Relaxed crystal structures

BiMnO3 (Pnma), relaxed in HSE06:
{"group": "Pnma", "cell": {"a": 6.026, "b": 7.461, "c": 5.404}, "sites": [["Bi", "4c", 0.0738, 0.25, 0.4922], ["Mn", "4a", 0, 0, 0], ["O", "4c", 0.4711, 0.25, 0.5979], ["O", "8d", 0.1682, 0.5432, 0.7084]]}

MnInO3 (Pnma), relaxed in r2SCAN+U:
{"group": "Pnma", "cell": {"a": 5.502, "b": 7.652, "c": 5.158}, "sites": [["In", "4c", 0.0717, 0.25, 0.476], ["Mn", "4a", 0, 0, 0], ["O", "4c", 0.4411, 0.25, 0.6343], ["O", "8d", 0.1797, 0.5682, 0.7015]]}

HgMnO3 (Pnma), relaxed in r2SCAN+U:
{"group": "Pnma", "cell": {"a": 5.354, "b": 7.521, "c": 5.324}, "sites": [["Hg", "4c", 0.0216, 0.25, 0.4949], ["Mn", "4a", 0, 0, 0], ["O", "4c", 0.4837, 0.25, 0.589], ["O", "8d", 0.2205, 0.5478, 0.7194]]}
